Relaxed point defects in MnN2O6 (Pa-3)

Each is one defect in a periodic cell, named by the atoms that it adds and removes. Nearby atoms may have rearranged, and its site needn't be the most stable one. Unless it was free, the lattice is the bulk crystal's, which may come from another functional.

One O vacancy (Mn8N16O47), relaxed in r2SCAN+rVV10:
71
Lattice="0 7.5771 7.5771 -7.5771 -7.5771 0 7.5771 0 7.5771" pbc="T T T"
Mn -0.065 -0.129 0.089
O -1.702 -1.559 0.505
N -2.514 -1.481 1.452
O -3.392 -2.363 1.597
N -4.899 -4.931 2.29
O -2.448 -0.526 2.251
O -5.823 -4.085 2.356
O -4.904 -5.805 3.177
O 2.033 -1.471 3.533
Mn -0.002 -3.866 3.942
Mn -3.781 0.005 3.912
Mn 3.634 -0.034 3.956
O -2.154 1.442 4.173
O -2.262 -6.271 4.311
O -1.606 -2.424 4.291
N -1.181 1.308 4.949
O -0.22 2.103 4.887
N -1.396 -6.376 5.204
N -2.468 -2.507 5.191
O -0.455 -5.555 5.265
O -6.13 -3.381 5.328
O -3.388 -1.666 5.257
O 1.392 -3.561 5.584
O 2.258 0.305 5.665
O -1.178 0.371 5.778
O -1.471 -7.3 6.041
O -2.405 -3.434 6.027
N -6.276 -2.541 6.242
O 0.338 5.833 6.213
O 3.287 2.101 6.301
N -5.137 1.211 6.409
N 2.314 1.325 6.39
O -4.162 1.995 6.375
N 1.293 -2.715 6.5
O 0.352 -1.891 6.484
O -5.46 -2.492 7.187
O 1.394 1.555 7.205
O 2.129 -2.7 7.426
Mn -0.05 -0.057 7.607
Mn 3.783 3.746 7.661
Mn -3.734 3.592 7.784
O -1.897 -1.182 7.962
O 5.393 2.285 8.012
O -2.078 2.209 8.1
N -2.706 -1.204 8.915
N 6.252 2.412 8.912
O 1.567 -0.412 9.048
O -3.481 -2.175 9.052
O 7.116 1.526 9.085
N -1.295 2.273 9.081
O -0.424 1.394 9.228
O 2.368 3.349 9.296
O 1.374 7.046 9.273
O -1.339 -4.145 9.637
O -2.749 -0.256 9.729
O -1.397 3.212 9.894
O 0.223 -1.801 10.023
N 1.3 -1.159 10.013
O 3.398 1.598 10.035
O 0.349 5.294 10.026
N 2.471 2.429 10.132
N 1.252 6.15 10.135
O 2.094 -1.266 10.969
O 1.646 2.333 11.067
Mn 0.061 -3.68 11.249
O 5.831 5.088 11.81
N 5.028 4.993 12.764
O 4.1 5.826 12.878
O 2.34 0.314 13.123
O 5.148 4.071 13.601
O 1.576 1.326 14.88
